Relaxed structures: ScSb2Se2S2Br

A uniaxial stress strained ScSb2Se2S2Br along [010]. Positive strain is tensile. Indices refer to the conventional cell of the ordered crystal (C2/m). The atoms and the rest of the lattice relaxed, so that the only stress is the imposed one.

ScSb2Se2S2Br (C2/m), relaxed in r2SCAN+D3(BJ) (our DFT code):
{"group": "C2/m", "cell": {"a": 12.55, "b": 3.804, "c": 9.403, "beta": 117.0}, "sites": [["Br", "2d", 0, 0.5, 0.5], ["S", "4i", 0.1198, 0.5, 0.9521], ["Sb", "4i", 0.2159, 0, 0.7579], ["Sc", "2a", 0, 0, 0], ["Se", "4i", 0.1642, 0, 0.3101]]}

ScSb2Se2S2Br (C2/m), relaxed in rVV10 (our DFT code):
{"group": "C2/m", "cell": {"a": 12.662, "b": 3.874, "c": 9.378, "beta": 116.17}, "sites": [["Br", "2d", 0, 0.5, 0.5], ["S", "4i", 0.1191, 0.5, 0.9505], ["Sb", "4i", 0.2173, 0, 0.7555], ["Sc", "2a", 0, 0, 0], ["Se", "4i", 0.16, 0, 0.3132]]}

ScSb2Se2S2Br (C2/m), relaxed in HSE06+D3(BJ) (our DFT code):
{"group": "C2/m", "cell": {"a": 12.223, "b": 3.781, "c": 8.959, "beta": 115.35}, "sites": [["Br", "2d", 0, 0.5, 0.5], ["S", "4i", 0.1227, 0.5, 0.9501], ["Sb", "4i", 0.216, 0, 0.752], ["Sc", "2a", 0, 0, 0], ["Se", "4i", 0.1589, 0, 0.3167]]}

ScSb2Se2S2Br (C2/m), relaxed in LDA (CP2K):
{"group": "C2/m", "cell": {"a": 12.237, "b": 3.792, "c": 8.802, "beta": 114.22}, "sites": [["Br", "2d", 0, 0.5, 0.5], ["S", "4i", 0.1204, 0.5, 0.9463], ["Sb", "4i", 0.2215, 0, 0.7514], ["Sc", "2a", 0, 0, 0], ["Se", "4i", 0.1515, 0, 0.3195]]}

ScSb2Se2S2Br (C2/m), -2% uniaxial strain along [010], relaxed in r2SCAN+D3(BJ) (our DFT code):
{"group": "C2/m", "cell": {"a": 12.669, "b": 3.728, "c": 9.53, "beta": 117.65}, "sites": [["Br", "2d", 0, 0.5, 0.5], ["S", "4i", 0.1196, 0.5, 0.9525], ["Sb", "4i", 0.2153, 0, 0.7587], ["Sc", "2a", 0, 0, 0], ["Se", "4i", 0.1653, 0, 0.3094]]}

ScSb2Se2S2Br (C2/m), -2% uniaxial strain along [010], relaxed in rVV10 (our DFT code):
{"group": "C2/m", "cell": {"a": 12.775, "b": 3.796, "c": 9.51, "beta": 116.84}, "sites": [["Br", "2d", 0, 0.5, 0.5], ["S", "4i", 0.1188, 0.5, 0.9507], ["Sb", "4i", 0.2164, 0, 0.7568], ["Sc", "2a", 0, 0, 0], ["Se", "4i", 0.1614, 0, 0.3121]]}

ScSb2Se2S2Br (C2/m), -2% uniaxial strain along [010], relaxed in HSE06+D3(BJ) (our DFT code):
{"group": "C2/m", "cell": {"a": 12.335, "b": 3.705, "c": 9.105, "beta": 116.08}, "sites": [["Br", "2d", 0, 0.5, 0.5], ["S", "4i", 0.1223, 0.5, 0.9503], ["Sb", "4i", 0.2154, 0, 0.7538], ["Sc", "2a", 0, 0, 0], ["Se", "4i", 0.1603, 0, 0.315]]}

ScSb2Se2S2Br (C2/m), -1% uniaxial strain along [010], relaxed in r2SCAN+D3(BJ) (our DFT code):
{"group": "C2/m", "cell": {"a": 12.609, "b": 3.766, "c": 9.468, "beta": 117.33}, "sites": [["Br", "2d", 0, 0.5, 0.5], ["S", "4i", 0.1197, 0.5, 0.9523], ["Sb", "4i", 0.2155, 0, 0.7583], ["Sc", "2a", 0, 0, 0], ["Se", "4i", 0.1648, 0, 0.3097]]}

ScSb2Se2S2Br (C2/m), -1% uniaxial strain along [010], relaxed in rVV10 (our DFT code):
{"group": "C2/m", "cell": {"a": 12.718, "b": 3.835, "c": 9.445, "beta": 116.51}, "sites": [["Br", "2d", 0, 0.5, 0.5], ["S", "4i", 0.1189, 0.5, 0.9506], ["Sb", "4i", 0.2168, 0, 0.7562], ["Sc", "2a", 0, 0, 0], ["Se", "4i", 0.1607, 0, 0.3126]]}

ScSb2Se2S2Br (C2/m), -1% uniaxial strain along [010], relaxed in HSE06+D3(BJ) (our DFT code):
{"group": "C2/m", "cell": {"a": 12.277, "b": 3.743, "c": 9.034, "beta": 115.72}, "sites": [["Br", "2d", 0, 0.5, 0.5], ["S", "4i", 0.1225, 0.5, 0.9501], ["Sb", "4i", 0.2157, 0, 0.753], ["Sc", "2a", 0, 0, 0], ["Se", "4i", 0.1596, 0, 0.3157]]}

ScSb2Se2S2Br (C2/m), +1% uniaxial strain along [010], relaxed in r2SCAN+D3(BJ) (our DFT code):
{"group": "C2/m", "cell": {"a": 12.493, "b": 3.842, "c": 9.339, "beta": 116.67}, "sites": [["Br", "2d", 0, 0.5, 0.5], ["S", "4i", 0.1199, 0.5, 0.9519], ["Sb", "4i", 0.2162, 0, 0.7574], ["Sc", "2a", 0, 0, 0], ["Se", "4i", 0.1637, 0, 0.3106]]}

ScSb2Se2S2Br (C2/m), +1% uniaxial strain along [010], relaxed in rVV10 (our DFT code):
{"group": "C2/m", "cell": {"a": 12.607, "b": 3.912, "c": 9.31, "beta": 115.83}, "sites": [["Br", "2d", 0, 0.5, 0.5], ["S", "4i", 0.1192, 0.5, 0.9504], ["Sb", "4i", 0.2178, 0, 0.7548], ["Sc", "2a", 0, 0, 0], ["Se", "4i", 0.1592, 0, 0.3138]]}

ScSb2Se2S2Br (C2/m), +1% uniaxial strain along [010], relaxed in HSE06+D3(BJ) (our DFT code):
{"group": "C2/m", "cell": {"a": 12.168, "b": 3.818, "c": 8.881, "beta": 114.95}, "sites": [["Br", "2d", 0, 0.5, 0.5], ["S", "4i", 0.1228, 0.5, 0.95], ["Sb", "4i", 0.2166, 0, 0.7509], ["Sc", "2a", 0, 0, 0], ["Se", "4i", 0.1581, 0, 0.3175]]}

ScSb2Se2S2Br (C2/m), +2% uniaxial strain along [010], relaxed in r2SCAN+D3(BJ) (our DFT code):
{"group": "C2/m", "cell": {"a": 12.437, "b": 3.88, "c": 9.273, "beta": 116.34}, "sites": [["Br", "2d", 0, 0.5, 0.5], ["S", "4i", 0.12, 0.5, 0.9518], ["Sb", "4i", 0.2167, 0, 0.7568], ["Sc", "2a", 0, 0, 0], ["Se", "4i", 0.1631, 0, 0.3111]]}

ScSb2Se2S2Br (C2/m), +2% uniaxial strain along [010], relaxed in rVV10 (our DFT code):
{"group": "C2/m", "cell": {"a": 12.554, "b": 3.951, "c": 9.24, "beta": 115.49}, "sites": [["Br", "2d", 0, 0.5, 0.5], ["S", "4i", 0.1193, 0.5, 0.9504], ["Sb", "4i", 0.2185, 0, 0.7541], ["Sc", "2a", 0, 0, 0], ["Se", "4i", 0.1584, 0, 0.3145]]}

ScSb2Se2S2Br (C2/m), +2% uniaxial strain along [010], relaxed in HSE06+D3(BJ) (our DFT code):
{"group": "C2/m", "cell": {"a": 12.115, "b": 3.856, "c": 8.81, "beta": 114.6}, "sites": [["Br", "2d", 0, 0.5, 0.5], ["S", "4i", 0.1229, 0.5, 0.9499], ["Sb", "4i", 0.2169, 0, 0.7499], ["Sc", "2a", 0, 0, 0], ["Se", "4i", 0.1576, 0, 0.3184]]}

ScSb2Se2S2Br (C2/m), +2% uniaxial strain along [010], relaxed in LDA (CP2K):
{"group": "C2/m", "cell": {"a": 12.135, "b": 3.867, "c": 8.674, "beta": 113.57}, "sites": [["Br", "2d", 0, 0.5, 0.5], ["S", "4i", 0.1205, 0.5, 0.9461], ["Sb", "4i", 0.2223, 0, 0.7495], ["Sc", "2a", 0, 0, 0], ["Se", "4i", 0.1503, 0, 0.3213]]}

ScSb2Se2S2Br (C2/m), +2% uniaxial strain along [010], other dimensions held, relaxed in r2SCAN+D3(BJ) (our DFT code):
{"group": "C2/m", "cell": {"a": 12.552, "b": 3.88, "c": 9.405, "beta": 117.02}, "sites": [["Br", "2d", 0, 0.5, 0.5], ["S", "4i", 0.1191, 0.5, 0.9525], ["Sb", "4i", 0.2163, 0, 0.7583], ["Sc", "2a", 0, 0, 0], ["Se", "4i", 0.1652, 0, 0.3093]]}

ScSb2Se2S2Br (C2/m), +2% uniaxial strain along [010], other dimensions held, relaxed in rVV10 (our DFT code):
{"group": "C2/m", "cell": {"a": 12.662, "b": 3.951, "c": 9.377, "beta": 116.17}, "sites": [["Br", "2d", 0, 0.5, 0.5], ["S", "4i", 0.1184, 0.5, 0.9509], ["Sb", "4i", 0.2177, 0, 0.756], ["Sc", "2a", 0, 0, 0], ["Se", "4i", 0.1609, 0, 0.3124]]}

ScSb2Se2S2Br (C2/m), +2% uniaxial strain along [010], other dimensions held, relaxed in HSE06+D3(BJ) (our DFT code):
{"group": "C2/m", "cell": {"a": 12.222, "b": 3.856, "c": 8.963, "beta": 115.35}, "sites": [["Br", "2d", 0, 0.5, 0.5], ["S", "4i", 0.122, 0.5, 0.9504], ["Sb", "4i", 0.2162, 0, 0.7527], ["Sc", "2a", 0, 0, 0], ["Se", "4i", 0.1604, 0, 0.3158]]}
